Relaxed point defects in PdAg (P4/mmm)

Each is one defect in a periodic cell, named by the atoms that it adds and removes. Nearby atoms may have rearranged, and its site needn't be the most stable one. Unless it was free, the lattice is the bulk crystal's, which may come from another functional.

One Pd vacancy (Ag24Pd23), relaxed in r2SCAN:
47
Lattice="0 5.6383 8.0501 5.6383 -8.4574 0 0 16.9149 0" pbc="T T T"
Pd 2.818 -2.816 -0.001
Pd 2.827 0 0
Pd 0 2.811 0
Pd 2.818 2.816 0.001
Pd 2.82 5.642 -0.001
Pd 0 8.457 0
Pd 2.811 8.457 0
Pd 0 11.279 0.002
Pd 2.82 11.273 0.001
Pd 0 14.104 0
Ag 4.23 -4.234 2.014
Ag 4.227 -1.414 2.015
Ag 1.395 1.394 1.976
Ag 4.226 1.411 2.017
Ag 1.408 4.223 2.014
Ag 4.227 4.238 2.014
Ag 1.411 7.043 2.015
Ag 4.243 7.065 1.974
Ag 1.412 9.868 2.017
Ag 4.244 9.851 1.976
Ag 1.411 12.695 2.014
Ag 1.395 15.523 1.974
Pd 2.812 -0.003 4.016
Pd 0 2.819 4.025
Pd 2.815 2.819 4.025
Pd 0 5.634 4.046
Pd 2.812 5.642 4.034
Pd 0 8.445 4.037
Pd 2.826 8.454 4.016
Pd 0 11.277 4.025
Pd 2.823 11.277 4.025
Pd 0 14.108 4.013
Pd 2.826 14.099 4.034
Pd 0 16.92 4.004
Ag 4.227 1.4 6.036
Ag 4.226 4.228 6.033
Ag 4.227 7.052 6.035
Ag 1.411 9.858 6.036
Ag 4.23 9.873 6.036
Ag 1.412 12.685 6.033
Ag 1.411 15.51 6.035
Ag 1.408 18.33 6.036
Ag 4.243 -1.427 6.076
Ag 1.395 4.244 6.074
Ag 1.395 7.031 6.076
Ag 4.244 12.702 6.074
Pd 0 11.274 8.048

One Ag vacancy (Ag23Pd24), relaxed in r2SCAN:
47
Lattice="0 5.6383 8.0501 5.6383 -8.4574 0 0 16.9149 0" pbc="T T T"
Pd 2.818 -2.801 0.015
Pd 5.628 -0.002 0.011
Pd 5.625 2.815 0.018
Pd 0.007 5.622 0.009
Pd 2.812 5.622 0.009
Pd 2.829 8.455 0.011
Pd 2.833 11.272 0.018
Pd 0.001 14.114 0.015
Ag 4.24 -4.238 2.012
Ag 4.217 -1.4 2.013
Ag 4.144 1.41 2.013
Ag 1.41 4.129 2.014
Ag 4.217 4.219 2.012
Ag 1.41 7.023 2.013
Ag 4.24 7.057 2.013
Ag 1.41 9.867 2.013
Ag 4.314 9.867 2.013
Ag 1.41 12.711 2.012
Ag 1.41 15.605 2.011
Pd 2.796 0.024 4.028
Pd 5.625 0.005 4.007
Pd 0.02 2.793 4.029
Pd 2.799 2.793 4.029
Pd 5.628 2.821 4.014
Pd 0.001 5.62 4.01
Pd 2.818 5.62 4.01
Pd 2.833 8.462 4.007
Pd 2.829 11.279 4.014
Pd 0.007 14.112 4.016
Pd 2.812 14.112 4.016
Pd 0.023 16.939 4.028
Ag 4.227 -1.408 6.027
Ag 4.23 1.408 6.049
Ag 1.41 4.229 6.038
Ag 4.229 4.229 6.038
Ag 1.41 7.049 6.007
Ag 4.23 7.05 6.027
Ag 1.41 9.866 6.023
Ag 4.227 9.865 6.049
Ag 1.41 12.686 6.038
Ag 4.229 12.686 6.038
Ag 1.41 15.506 6.052
Ag 1.41 18.324 6.068
Pd 0.02 5.665 8.046
Pd 2.799 5.665 8.046
Pd 0.023 8.433 8.048
Pd 2.796 8.433 8.048
